Relaxed surfaces of La6NbO12 (R-3)

Miller indices refer to the conventional cell with roughly a = 10.3 Å, c = 9.9 Å. A slab's termination, or an adsorbate's site, needn't be the most stable one. Unless it was free, the lattice is the bulk crystal's, which may come from another functional.

A (21-31) slab (24 La, 4 Nb and 48 O atoms), relaxed in r2SCAN:
76
Lattice="6.8176 0 0 -3.0106 13.999 0 0 0 29.1897" pbc="T T F"
O 0.519 12.231 8.921
O 3.181 3.587 9.033
O 0.378 8.087 8.967
O 0.147 0.18 9.053
O 4.25 6.013 9.427
O -0.085 4.596 9.46
La 1.323 10.185 9.601
La 1.769 6.352 9.66
La 1.082 2.192 9.801
La -1.738 8.169 9.94
La 1.828 13.939 9.924
Nb 4.98 4.303 10.048
La -1.581 12.502 9.98
O 5.422 2.409 10.332
O 2.776 3.967 10.396
O 2.793 8.479 10.423
O 2.592 0.431 10.508
O -0.738 10.277 10.619
O 2.676 11.841 10.959
O 5.035 4.652 11.903
O 1.426 6.29 11.912
O 1.198 2.245 12.116
O 5.026 8.069 12.221
O 5.199 0.147 12.423
O -2.038 12.655 12.498
La 2.46 4.298 12.847
La 2.687 0.449 12.888
Nb 2.844 12.266 12.947
La 5.88 2.495 13.011
La 2.749 8.096 12.973
La -0.913 10.253 13.035
O 0.881 11.947 13.35
La -0.695 6.393 13.384
O 3.443 10.43 13.457
O 3.618 2.524 13.799
O 0.6 8.408 13.789
O 0.415 4.389 13.982
O 3.582 6.015 14.268
O 3.029 12.683 14.922
O 2.389 0.31 15.207
O 6.003 2.175 15.391
O -0.808 10.29 15.4
O 3.167 8.268 15.733
O -1.088 6.75 15.84
La 0.488 12.305 15.806
La 3.741 2.204 16.179
Nb 3.767 6.432 16.243
La 0.706 8.445 16.155
La 3.861 10.602 16.217
La 0.344 0.401 16.342
La 0.116 4.25 16.302
O 1.831 6.043 16.692
O 4.422 4.552 16.767
O 1.585 10.629 16.969
O 1.606 2.454 17.073
O 4.586 0.047 17.287
O -1.633 12.407 17.277
O 3.934 6.857 18.231
O 0.531 8.421 18.571
O 0.211 4.268 18.682
O 0.027 0.731 18.794
O 3.818 10.219 18.767
O 4.199 2.29 18.857
Nb 4.642 0.396 19.142
La 1.374 6.196 19.21
La 1.531 10.529 19.249
La 4.782 4.759 19.266
La 1.721 2.507 19.389
La -1.976 12.346 19.53
La -1.53 8.513 19.588
O 2.889 0.103 19.73
O 2.36 12.685 19.763
O 2.656 4.518 20.137
O 6.44 1.112 20.157
O -0.585 10.611 20.222
O -0.726 6.467 20.269

A (0001) slab (24 La, 4 Nb and 48 O atoms, net moment 3.8 μB), relaxed in r2SCAN:
76
Lattice="10.3269 0 0 5.1634 8.9433 0 0 0 27.6687" pbc="T T F"
O 8.62 0.384 7.968
O 1.186 1.287 7.968
O 5.685 7.273 7.968
O 9.014 4.336 8.27
O 12.392 5.639 8.27
O 9.575 7.912 8.27
Nb 0 0 8.778
La 11.114 3.625 8.793
La 7.909 6.449 8.793
La 11.957 7.812 8.793
La 3.463 1.029 9.092
La 7.704 2.485 9.092
La 4.323 5.43 9.092
O 5.92 0.97 9.432
O 3.043 3.332 9.432
O 6.527 4.642 9.432
O 9.803 1.718 9.985
O 14.265 7.63 9.985
O 6.913 8.538 9.985
O 10.902 4.325 11.11
O 8.621 6.283 11.11
O 11.457 7.279 11.11
O 3.793 1.302 11.408
O 7.303 2.634 11.408
O 4.394 5.007 11.408
La 5.971 0.669 12.043
La 2.758 3.437 12.043
La 6.762 4.837 12.043
Nb 10.327 5.962 12.19
La 9.526 2.306 12.341
La 13.894 7.097 12.341
La 7.561 8.484 12.341
O 8.158 0.352 12.876
O 1.389 1.702 12.876
O 5.943 6.889 12.876
O 9.17 4.694 13.241
O 12.003 5.594 13.241
O 9.807 7.598 13.241
O 5.683 1.346 14.428
O 3.487 3.349 14.428
O 6.32 4.249 14.428
O 9.548 2.054 14.792
O 14.101 7.241 14.792
O 7.332 8.591 14.792
La 7.93 0.459 15.328
La 1.596 1.847 15.328
La 5.964 6.638 15.328
Nb 5.163 2.981 15.479
La 8.729 4.107 15.626
La 12.733 5.506 15.626
La 9.519 8.274 15.626
O 11.096 3.936 16.261
O 8.187 6.309 16.261
O 11.697 7.642 16.261
O 4.033 1.664 16.558
O 6.869 2.66 16.558
O 4.588 4.619 16.558
O 8.577 0.405 17.684
O 1.226 1.313 17.684
O 5.688 7.225 17.684
O 8.963 4.301 18.236
O 12.447 5.612 18.236
O 9.57 7.974 18.236
La 11.168 3.514 18.576
La 7.786 6.458 18.576
La 12.027 7.915 18.576
Nb 0 0 18.891
La 3.533 1.131 18.876
La 7.581 2.494 18.876
La 4.376 5.318 18.876
O 5.916 1.031 19.399
O 3.099 3.305 19.399
O 6.476 4.607 19.399
O 9.806 1.67 19.701
O 14.304 7.657 19.701
O 6.871 8.56 19.701

A (21-31) slab (24 La, 4 Nb and 48 O atoms, net moment 4 μB), relaxed in r2SCAN:
76
Lattice="6.8176 0 0 -3.0106 13.999 0 0 0 27.6869" pbc="T T F"
O 3.507 2.271 8.134
O 0.152 0.191 8.171
O 0.57 11.933 8.193
O 0.136 4.027 8.339
La 4.68 0.161 8.746
O -0.085 8.383 8.689
O 4.31 9.907 8.692
La 1.821 9.99 8.937
La 1.083 6.008 9.044
La -1.816 12.33 9.044
La 1.243 2.078 9.144
La 4.908 3.892 9.312
O 2.981 7.701 9.349
Nb 4.932 8.197 9.387
O 5.445 6.266 9.626
O 2.606 4.144 9.684
O 2.538 12.204 9.738
O 2.52 0.141 9.927
O 5.602 1.739 10.294
O -1.823 8.489 11.216
O 1.434 10.007 11.157
O 1.226 6.019 11.323
O -1.852 11.967 11.375
O 0.949 2.428 11.766
O 5.213 4.003 11.764
La 2.469 8.046 12.04
La 2.686 4.158 12.147
La 2.731 11.888 12.227
La 2.145 0.075 12.255
Nb 5.862 2.08 12.287
La -0.921 6.309 12.3
La -0.69 10.252 12.549
O 6.419 0.248 12.737
O 3.875 1.818 12.704
O 3.624 6.287 13.019
O 0.579 12.213 13.016
O 0.421 8.212 13.229
O 3.557 9.816 13.459
O 6.064 2.5 14.228
O 2.382 4.105 14.458
O 2.225 0.104 14.671
O -0.821 6.03 14.668
O 3.202 12.069 14.95
O -1.072 10.499 14.983
La 3.493 2.065 15.138
La 3.724 6.008 15.387
Nb 3.759 10.237 15.4
La 0.659 12.242 15.432
La 0.072 0.429 15.46
La 0.117 8.159 15.539
La 0.334 4.271 15.647
O 4.408 8.314 15.923
O 1.854 9.889 15.921
O 4.655 0.35 16.312
O 1.578 6.298 16.364
O 1.37 2.31 16.53
O 4.626 3.828 16.471
O 4.019 10.578 17.393
O 0.283 12.176 17.759
O 0.266 0.113 17.949
O 0.198 8.173 18.003
O 4.176 6.051 18.061
Nb 4.69 4.12 18.3
O -0.178 4.615 18.338
La 4.713 8.425 18.375
La 1.56 10.239 18.543
La 1.721 6.309 18.643
La 1.609 13.986 18.643
La 0.982 2.327 18.75
La -1.876 12.155 18.941
O 5.311 2.41 18.995
O 2.889 3.934 18.998
O 2.667 8.29 19.348
O 2.233 0.384 19.494
O 2.651 12.126 19.516
O -0.703 10.045 19.553
